Relaxed point defects in CaMg2N2 (P-3m1)

Each is one defect in a periodic cell, named by the atoms that it adds and removes. Nearby atoms may have rearranged, and its site needn't be the most stable one. Unless it was free, the lattice is the bulk crystal's, which may come from another functional.

One N vacancy (Ca18Mg36N35, charge +3), relaxed in r2SCAN+rVV10:
89
Lattice="10.5708 0 0 5.2854 9.1546 0 0 0 12.0761" pbc="T T T"
N 3.524 2.056 1.6
N 7.049 2.058 1.599
N 5.286 5.085 1.605
N 8.789 5.076 1.599
N 12.354 5.076 1.601
N 7.029 8.124 1.597
N 10.572 8.138 1.61
N 14.116 8.125 1.6
Mg 5.289 1.01 2.171
Mg 3.542 4.078 2.178
Mg 7.032 4.078 2.178
Mg 5.287 7.101 2.176
Mg 8.82 7.126 2.172
Mg 12.328 7.126 2.172
Mg 2.047 0.851 2.271
Mg 8.527 0.854 2.273
Mg 10.572 4.399 2.27
Mg 3.566 2.087 3.915
Mg 7.005 2.088 3.916
Mg 5.285 5.084 3.888
Mg 8.741 5.094 3.916
Mg 12.401 5.094 3.913
Mg 7.022 8.072 3.916
Mg 10.572 8.136 3.862
Mg 14.121 8.071 3.916
Mg 10.573 2.033 4.075
N 10.572 4.074 4.35
N 1.768 1.012 4.352
N 5.288 1.018 4.421
N 8.808 1.015 4.354
N 8.809 7.119 4.418
N 12.335 7.119 4.421
N 3.54 4.077 4.454
N 7.032 4.078 4.453
N 5.287 7.1 4.451
Ca 10.574 6.122 6.036
Ca 8.827 9.146 6.035
Ca 12.319 9.144 6.034
Ca 1.813 3.079 6.111
Ca 5.286 3.072 6.082
Ca 8.759 3.079 6.111
Ca 3.544 6.093 6.082
Ca 7.03 6.091 6.082
Ca 5.284 9.092 6.113
N 3.519 2.037 7.648
N 7.055 2.037 7.647
N 10.572 2.033 7.624
N 8.812 5.079 7.647
N 12.333 5.079 7.647
N 7.046 8.141 7.647
N 10.574 8.137 7.617
N 14.101 8.141 7.649
N 5.287 5.085 7.678
Mg 1.757 1.021 8.207
Mg 5.288 1.011 8.184
Mg 8.818 1.021 8.208
Mg 3.532 4.073 8.231
Mg 7.044 4.073 8.229
Mg 10.573 4.06 8.207
Mg 5.289 7.114 8.228
Mg 8.818 7.124 8.184
Mg 12.331 7.123 8.186
Mg 3.543 2.014 9.865
Mg 7.03 2.014 9.864
Mg 10.571 2.034 9.922
Mg 5.286 5.085 9.898
Mg 8.819 5.11 9.865
Mg 12.326 5.111 9.864
Mg 7.075 8.131 9.866
Mg 10.573 8.136 9.859
Mg 14.071 8.129 9.866
N 5.288 1.007 10.442
N 8.82 7.124 10.442
N 12.326 7.124 10.443
N 1.758 1.02 10.489
N 8.814 1.018 10.487
N 3.52 4.065 10.458
N 7.055 4.065 10.457
N 10.573 4.063 10.491
N 5.29 7.126 10.457
Ca 1.904 3.13 11.957
Ca 8.674 3.131 11.956
Ca 10.575 6.13 12.005
Ca 5.286 8.994 11.957
Ca 8.836 9.142 12.004
Ca 12.313 9.143 12.005
Ca 5.287 3.051 12.058
Ca 3.527 6.106 12.057
Ca 7.049 6.104 12.057

One N vacancy (Ca18Mg36N35, charge -1), loosely relaxed in r2SCAN+rVV10:
89
Lattice="10.5708 0 0 5.2854 9.1546 0 0 0 12.0761" pbc="T T T"
Ca 7.057 6.096 0.001
Ca 10.574 6.096 0
N 3.509 2.038 1.621
N 7.059 2.034 1.62
N 5.278 5.083 1.629
N 8.816 5.085 1.616
N 12.32 5.095 1.626
N 7.038 8.139 1.62
N 10.568 8.141 1.616
N 14.102 8.155 1.631
Mg 1.733 1.028 2.172
Mg 5.281 1.016 2.174
Mg 8.828 1.033 2.194
Mg 3.509 4.066 2.177
Mg 7.057 4.067 2.174
Mg 10.572 4.089 2.225
Mg 5.287 7.123 2.177
Mg 8.814 7.127 2.175
Mg 12.329 7.131 2.178
Mg 3.505 2.036 3.867
Mg 7.049 2.037 3.868
Mg 5.282 5.083 3.861
Mg 8.799 5.092 3.887
Mg 12.337 5.088 3.877
Mg 7.043 8.138 3.867
Mg 10.57 8.139 3.861
Mg 14.101 8.141 3.867
Mg 10.578 2.065 4.013
N 5.284 1.022 4.412
N 8.809 1.018 4.45
N 3.527 4.073 4.422
N 7.043 4.072 4.412
N 5.285 7.118 4.419
N 8.809 7.127 4.421
N 12.34 7.129 4.417
N 1.761 1.004 4.456
N 10.565 4.107 4.494
Ca 3.52 0.004 6.032
Ca 7.053 0.002 6.041
Ca 5.283 3.053 6.035
Ca 3.536 6.104 6.038
Ca 7.044 6.098 6.039
Ca 10.575 6.101 6.04
Ca 1.779 3.066 6.074
Ca 8.796 3.059 6.069
Ca 5.294 9.143 6.056
N 3.531 2.039 7.639
N 7.048 2.036 7.646
N 5.288 5.082 7.648
N 7.049 8.124 7.643
N 10.571 8.138 7.645
N 14.092 8.125 7.648
N 10.574 2.033 7.657
N 8.806 5.086 7.668
N 12.337 5.081 7.659
Mg 1.76 1.016 8.211
Mg 5.29 1.011 8.2
Mg 8.826 1.019 8.212
Mg 3.536 4.071 8.215
Mg 7.048 4.068 8.216
Mg 10.573 4.053 8.223
Mg 5.29 7.111 8.21
Mg 8.821 7.122 8.199
Mg 12.325 7.119 8.201
Mg 3.542 2.016 9.875
Mg 7.039 2.014 9.879
Mg 5.293 5.079 9.896
Mg 8.818 5.103 9.888
Mg 12.335 5.097 9.883
Mg 7.073 8.121 9.869
Mg 10.571 8.137 9.907
Mg 14.075 8.122 9.87
Mg 10.583 2.02 9.992
N 1.812 0.983 10.401
N 5.294 1.014 10.441
N 8.784 0.987 10.415
N 3.532 4.058 10.442
N 7.062 4.055 10.446
N 10.582 4.099 10.439
N 5.292 7.113 10.429
N 12.338 7.116 10.443
N 8.816 7.117 10.457
Ca 1.801 3.07 12.033
Ca 8.778 3.079 12.019
Ca 5.282 9.064 11.996
Ca 3.494 0.019 12.065
Ca 7.064 0.01 12.071
Ca 5.283 3.053 12.071
Ca 3.524 6.088 12.066

One N vacancy (Ca18Mg36N35, atomic moments summing to 0.3 μB), relaxed in r2SCAN+rVV10:
89
Lattice="10.5708 0 0 5.2854 9.1546 0 0 0 12.0761" pbc="T T T"
N 3.51 2.033 1.619
N 7.056 2.03 1.622
N 5.286 5.084 1.614
N 8.817 5.082 1.614
N 12.324 5.081 1.622
N 7.04 8.147 1.615
N 10.571 8.138 1.62
N 14.1 8.15 1.627
Mg 1.753 1.022 2.201
Mg 5.283 1.012 2.179
Mg 8.802 1.018 2.223
Mg 3.517 4.066 2.173
Mg 7.057 4.064 2.174
Mg 10.568 4.081 2.224
Mg 5.286 7.125 2.174
Mg 8.813 7.126 2.177
Mg 12.329 7.124 2.18
Mg 3.519 2.038 3.874
Mg 7.043 2.04 3.881
Mg 5.285 5.083 3.859
Mg 8.801 5.087 3.882
Mg 12.34 5.086 3.882
Mg 7.043 8.135 3.874
Mg 10.57 8.137 3.868
Mg 14.099 8.13 3.88
Mg 10.565 2.046 4.018
N 5.283 1.018 4.422
N 3.528 4.07 4.423
N 7.044 4.071 4.423
N 5.287 7.114 4.422
N 8.808 7.123 4.42
N 12.334 7.122 4.423
N 1.767 1.009 4.457
N 8.795 1.007 4.471
N 10.57 4.096 4.478
Ca 3.525 0 6.037
Ca 5.285 3.052 6.04
Ca 3.528 6.102 6.041
Ca 7.045 6.103 6.041
Ca 10.573 6.101 6.04
Ca 12.336 9.153 6.04
Ca 1.782 3.066 6.073
Ca 8.79 3.063 6.073
Ca 5.287 9.134 6.065
N 3.532 2.037 7.641
N 7.048 2.036 7.648
N 10.575 2.033 7.641
N 5.289 5.085 7.643
N 7.05 8.13 7.642
N 10.572 8.137 7.648
N 14.095 8.132 7.647
N 8.808 5.087 7.652
N 12.339 5.087 7.651
Mg 1.759 1.02 8.216
Mg 5.29 1.01 8.199
Mg 8.824 1.022 8.217
Mg 3.534 4.073 8.207
Mg 7.047 4.07 8.208
Mg 10.574 4.056 8.22
Mg 5.288 7.115 8.206
Mg 8.819 7.123 8.198
Mg 12.328 7.124 8.2
Mg 3.543 2.021 9.871
Mg 7.039 2.019 9.878
Mg 5.293 5.085 9.888
Mg 8.816 5.102 9.879
Mg 12.333 5.102 9.876
Mg 7.069 8.126 9.871
Mg 10.571 8.137 9.908
Mg 14.077 8.128 9.874
Mg 10.58 2.028 9.972
N 1.807 0.992 10.413
N 8.784 0.995 10.429
N 3.535 4.07 10.439
N 7.051 4.065 10.442
N 10.578 4.104 10.431
N 5.288 7.114 10.433
N 5.291 1.018 10.453
N 8.811 7.117 10.459
N 12.336 7.119 10.455
Ca 1.83 3.089 11.991
Ca 8.763 3.083 12.004
Ca 5.288 9.07 11.989
Ca 3.51 0.008 12.065
Ca 7.058 0.006 12.07
Ca 5.29 3.053 12.063
Ca 3.528 6.1 12.063
Ca 7.056 6.102 12.072
Ca 10.575 6.093 12.071

One N vacancy (Ca36Mg72N71, charge +1), relaxed in r2SCAN+rVV10:
179
Lattice="10.5708 -6.103 -6.038 0 12.2061 -6.038 10.5708 6.103 6.038" pbc="T T T"
Mg 10.571 4.07 -9.901
Mg 8.764 7.095 -9.868
Mg 12.378 7.095 -9.868
Mg 10.571 2.035 -8.215
Mg 8.818 5.074 -8.194
Mg 12.324 5.074 -8.194
Mg 7.041 8.151 -8.194
Mg 14.101 8.151 -8.194
Mg 10.571 8.137 -8.077
N 10.571 -2.032 -7.65
N 8.809 1.02 -7.659
N 12.332 1.02 -7.658
N 7.052 4.071 -7.654
N 14.089 4.071 -7.654
N 5.29 7.123 -7.654
N 8.805 7.118 -7.653
N 12.336 7.118 -7.653
N 15.852 7.124 -7.654
N 3.526 10.171 -7.659
N 10.571 10.176 -7.653
N 17.616 10.171 -7.659
N 10.571 4.065 -7.649
N 7.043 10.174 -7.649
N 14.098 10.174 -7.649
Ca 10.571 -0.004 -6.052
Ca 8.811 3.041 -6.033
Ca 12.331 3.041 -6.033
Ca 7.042 6.1 -6.031
Ca 10.571 6.073 -5.997
Ca 14.1 6.1 -6.031
Ca 5.277 9.161 -6.033
Ca 8.783 9.17 -5.998
Ca 12.358 9.17 -5.998
Ca 15.865 9.161 -6.032
N 8.812 -1.035 -4.429
N 12.33 -1.035 -4.429
N 7.053 2.026 -4.428
N 10.571 2.022 -4.422
N 14.089 2.026 -4.428
N 5.286 5.086 -4.426
N 8.812 5.083 -4.422
N 12.33 5.083 -4.422
N 15.856 5.086 -4.426
N 3.52 8.147 -4.428
N 7.046 8.142 -4.422
N 10.571 8.137 -4.43
N 14.096 8.141 -4.422
N 17.622 8.147 -4.428
N 1.749 11.201 -4.428
N 5.275 11.195 -4.422
N 8.805 11.187 -4.421
N 12.337 11.187 -4.421
N 15.866 11.195 -4.422
N 19.394 11.201 -4.427
Mg 7.048 -2.034 -3.863
Mg 14.094 -2.034 -3.863
Mg 5.293 1.011 -3.874
Mg 8.813 1.008 -3.863
Mg 12.329 1.008 -3.863
Mg 15.849 1.011 -3.873
Mg 3.522 4.068 -3.873
Mg 7.048 4.064 -3.865
Mg 10.571 4.055 -3.855
Mg 14.093 4.064 -3.865
Mg 17.619 4.068 -3.873
Mg 1.76 7.13 -3.874
Mg 5.282 7.123 -3.865
Mg 8.806 7.119 -3.857
Mg 12.335 7.119 -3.857
Mg 15.86 7.123 -3.865
Mg 19.382 7.13 -3.874
Mg 3.517 10.18 -3.862
Mg 7.036 10.179 -3.854
Mg 10.571 10.175 -3.857
Mg 14.106 10.179 -3.855
Mg 17.625 10.18 -3.862
Mg 5.275 13.225 -3.863
Mg 8.805 13.225 -3.865
Mg 12.337 13.225 -3.865
Mg 15.867 13.225 -3.863
Mg 10.571 -1.983 -3.831
Mg 5.286 -1.018 -2.177
Mg 8.794 -1.019 -2.156
Mg 12.348 -1.019 -2.156
Mg 15.856 -1.018 -2.177
Mg 3.539 2.022 -2.202
Mg 7.051 2.029 -2.181
Mg 10.571 2.026 -2.172
Mg 14.091 2.029 -2.181
Mg 17.602 2.022 -2.202
Mg 1.759 5.106 -2.202
Mg 5.285 5.086 -2.183
Mg 8.808 5.083 -2.175
Mg 12.333 5.083 -2.175
Mg 15.856 5.086 -2.183
Mg 19.382 5.106 -2.202
Mg 3.521 8.143 -2.181
Mg 7.045 8.138 -2.176
Mg 10.571 8.137 -2.177
Mg 14.097 8.138 -2.176
Mg 17.621 8.143 -2.181
Mg 5.278 11.193 -2.172
Mg 8.807 11.191 -2.176
Mg 12.335 11.191 -2.176
Mg 15.863 11.193 -2.172
Mg 7.041 14.24 -2.18
Mg 10.571 14.24 -2.183
Mg 14.101 14.239 -2.18
N 1.764 1.016 -1.613
N 5.287 1.015 -1.621
N 8.808 1.011 -1.617
N 12.333 1.011 -1.617
N 15.854 1.015 -1.621
N 19.378 1.016 -1.613
N 3.516 4.064 -1.625
N 7.044 4.064 -1.619
N 10.571 4.063 -1.616
N 14.097 4.065 -1.619
N 17.626 4.064 -1.625
N 5.28 7.12 -1.619
N 8.808 7.12 -1.617
N 12.333 7.12 -1.616
N 15.861 7.12 -1.619
N 7.043 10.174 -1.616
N 10.571 10.172 -1.617
N 14.099 10.174 -1.616
N 8.807 13.228 -1.618
N 12.334 13.228 -1.618
N 10.571 16.283 -1.626
Ca 1.855 3.106 -0.086
Ca 19.286 3.107 -0.085
Ca 10.571 18.201 -0.085
Ca 3.519 0.003 -0.013
Ca 7.037 0.004 0.005
Ca 10.571 0.006 0.006
Ca 14.105 0.004 0.005
Ca 17.623 0.003 -0.013
Ca 8.81 3.05 -0.005
Ca 12.331 3.049 -0.005
Ca 5.302 3.052 -0.011
Ca 15.84 3.053 -0.01
Ca 3.533 6.118 -0.01
Ca 7.049 6.104 -0.005
Ca 10.571 6.101 -0.008
Ca 14.093 6.104 -0.005
Ca 17.609 6.118 -0.01
Ca 5.285 9.156 -0.005
Ca 8.807 9.156 -0.008
Ca 12.334 9.156 -0.008
Ca 15.857 9.157 -0.005
Ca 7.045 12.206 -0.005
Ca 10.571 12.205 -0.006
Ca 14.096 12.206 -0.005
Ca 8.802 15.243 -0.01
Ca 12.34 15.243 -0.01
N 3.507 2.041 1.61
N 7.038 2.033 1.61
N 10.571 2.033 1.613
N 14.104 2.033 1.61
N 17.635 2.041 1.61
N 5.28 5.082 1.608
N 8.806 5.085 1.611
N 12.337 5.085 1.611
N 15.862 5.082 1.608
N 7.045 8.134 1.612
N 10.571 8.138 1.611
N 14.097 8.134 1.612
N 8.81 11.193 1.612
N 12.332 11.193 1.612
N 10.571 14.248 1.609
Mg 7.039 4.065 2.164
Mg 10.571 4.07 2.165
Mg 14.103 4.065 2.164
Mg 8.814 7.123 2.164
Mg 12.327 7.124 2.164
Mg 10.571 10.167 2.164
Mg 8.791 5.078 3.836
Mg 12.351 5.078 3.836
Mg 10.571 8.138 3.868

One N vacancy (Ca36Mg72N71, charge +2, atomic moments summing to 0.3 μB), relaxed in r2SCAN+rVV10:
179
Lattice="10.5708 -6.103 -6.038 0 12.2061 -6.038 10.5708 6.103 6.038" pbc="T T T"
Mg 10.571 4.062 -9.91
Mg 8.651 7.029 -9.84
Mg 12.49 7.029 -9.84
Mg 10.571 2.033 -8.223
Mg 8.829 5.047 -8.178
Mg 12.312 5.046 -8.178
Mg 7.024 8.174 -8.178
Mg 14.117 8.174 -8.178
Mg 10.57 8.137 -8.035
N 8.811 1.017 -7.663
N 12.33 1.017 -7.663
N 7.056 4.071 -7.658
N 14.085 4.071 -7.658
N 5.291 7.126 -7.658
N 8.806 7.119 -7.7
N 12.334 7.119 -7.7
N 15.849 7.126 -7.658
N 3.525 10.174 -7.664
N 10.57 10.174 -7.701
N 17.616 10.174 -7.664
N 10.57 -2.036 -7.641
N 10.571 4.052 -7.644
N 7.033 10.18 -7.644
N 14.108 10.18 -7.645
Ca 10.571 0.007 -6.084
Ca 8.808 3.028 -6.03
Ca 12.333 3.028 -6.03
Ca 7.033 6.095 -6.033
Ca 10.571 6.055 -5.977
Ca 14.108 6.095 -6.033
Ca 5.265 9.165 -6.03
Ca 8.767 9.178 -5.977
Ca 12.373 9.178 -5.977
Ca 15.877 9.165 -6.03
N 8.806 -1.041 -4.435
N 12.336 -1.041 -4.435
N 7.056 2.023 -4.433
N 10.571 2.013 -4.426
N 14.086 2.023 -4.433
N 5.29 5.089 -4.435
N 8.815 5.082 -4.434
N 12.326 5.082 -4.433
N 15.851 5.089 -4.435
N 7.047 8.145 -4.434
N 10.571 8.137 -4.449
N 14.094 8.145 -4.434
N 3.518 8.151 -4.434
N 17.623 8.151 -4.434
N 1.739 11.198 -4.435
N 5.267 11.2 -4.426
N 8.803 11.185 -4.433
N 12.339 11.185 -4.433
N 15.875 11.2 -4.426
N 19.403 11.198 -4.435
Mg 7.042 -2.031 -3.871
Mg 14.099 -2.031 -3.871
Mg 5.293 1.01 -3.881
Mg 8.812 1.005 -3.867
Mg 12.329 1.005 -3.866
Mg 15.848 1.01 -3.881
Mg 10.571 4.045 -3.854
Mg 3.524 4.07 -3.884
Mg 7.049 4.062 -3.871
Mg 14.092 4.062 -3.87
Mg 17.617 4.07 -3.884
Mg 1.759 7.131 -3.881
Mg 5.28 7.126 -3.871
Mg 8.804 7.117 -3.859
Mg 12.338 7.117 -3.858
Mg 15.861 7.126 -3.871
Mg 19.382 7.131 -3.881
Mg 3.514 10.181 -3.866
Mg 7.026 10.184 -3.854
Mg 10.571 10.178 -3.858
Mg 14.115 10.184 -3.854
Mg 17.627 10.181 -3.866
Mg 5.272 13.227 -3.867
Mg 8.801 13.225 -3.871
Mg 12.34 13.225 -3.871
Mg 15.869 13.227 -3.867
Mg 10.571 -1.851 -3.802
Mg 5.284 -1.016 -2.186
Mg 15.857 -1.016 -2.186
Mg 3.541 2.023 -2.214
Mg 7.049 2.027 -2.188
Mg 10.571 2.02 -2.176
Mg 14.092 2.027 -2.188
Mg 17.6 2.023 -2.214
Mg 1.761 5.107 -2.213
Mg 5.287 5.088 -2.193
Mg 8.808 5.081 -2.181
Mg 12.333 5.081 -2.181
Mg 15.854 5.087 -2.193
Mg 19.38 5.107 -2.213
Mg 3.518 8.143 -2.187
Mg 7.043 8.139 -2.182
Mg 10.571 8.137 -2.181
Mg 14.099 8.139 -2.182
Mg 17.623 8.143 -2.188
Mg 5.273 11.196 -2.176
Mg 8.805 11.192 -2.182
Mg 12.336 11.192 -2.182
Mg 15.868 11.196 -2.176
Mg 7.039 14.241 -2.187
Mg 10.571 14.237 -2.194
Mg 14.102 14.241 -2.188
Mg 8.765 -1.015 -2.14
Mg 12.376 -1.016 -2.14
N 1.76 1.018 -1.604
N 5.284 1.015 -1.625
N 8.806 1.009 -1.62
N 12.335 1.009 -1.62
N 15.857 1.015 -1.625
N 19.381 1.018 -1.604
N 3.515 4.064 -1.63
N 7.043 4.062 -1.626
N 10.571 4.059 -1.623
N 14.099 4.062 -1.625
N 17.626 4.064 -1.63
N 5.278 7.12 -1.626
N 8.807 7.119 -1.627
N 12.334 7.119 -1.627
N 15.863 7.12 -1.626
N 7.039 10.177 -1.624
N 10.571 10.173 -1.627
N 14.102 10.177 -1.624
N 8.805 13.23 -1.626
N 12.336 13.23 -1.626
N 10.57 16.284 -1.631
Ca 1.875 3.117 -0.107
Ca 19.266 3.117 -0.107
Ca 10.571 18.178 -0.107
Ca 3.53 -0.004 -0.046
Ca 7.027 0.013 0.008
Ca 10.571 0.016 0.005
Ca 14.114 0.013 0.008
Ca 17.612 -0.004 -0.046
Ca 5.31 3.057 -0.022
Ca 8.81 3.051 -0.013
Ca 12.331 3.051 -0.013
Ca 15.831 3.057 -0.022
Ca 3.54 6.122 -0.021
Ca 7.049 6.104 -0.012
Ca 10.571 6.1 -0.016
Ca 14.092 6.104 -0.012
Ca 17.601 6.122 -0.021
Ca 5.286 9.156 -0.013
Ca 8.806 9.156 -0.016
Ca 12.335 9.156 -0.016
Ca 15.855 9.156 -0.013
Ca 7.046 12.205 -0.012
Ca 10.571 12.203 -0.013
Ca 14.095 12.205 -0.012
Ca 8.8 15.233 -0.022
Ca 12.341 15.233 -0.022
N 3.503 2.049 1.603
N 7.033 2.032 1.605
N 10.571 2.029 1.604
N 14.108 2.032 1.604
N 17.638 2.05 1.603
N 5.278 5.082 1.601
N 8.804 5.085 1.608
N 12.337 5.085 1.608
N 15.863 5.082 1.601
N 7.044 8.134 1.609
N 10.571 8.137 1.61
N 14.097 8.134 1.609
N 8.81 11.193 1.608
N 12.331 11.193 1.609
N 10.571 14.248 1.601
Mg 7.037 4.065 2.157
Mg 10.571 4.068 2.154
Mg 14.105 4.065 2.157
Mg 8.815 7.124 2.154
Mg 12.326 7.124 2.154
Mg 10.571 10.165 2.155
Mg 8.79 5.076 3.824
Mg 12.351 5.076 3.824
Mg 10.571 8.137 3.864
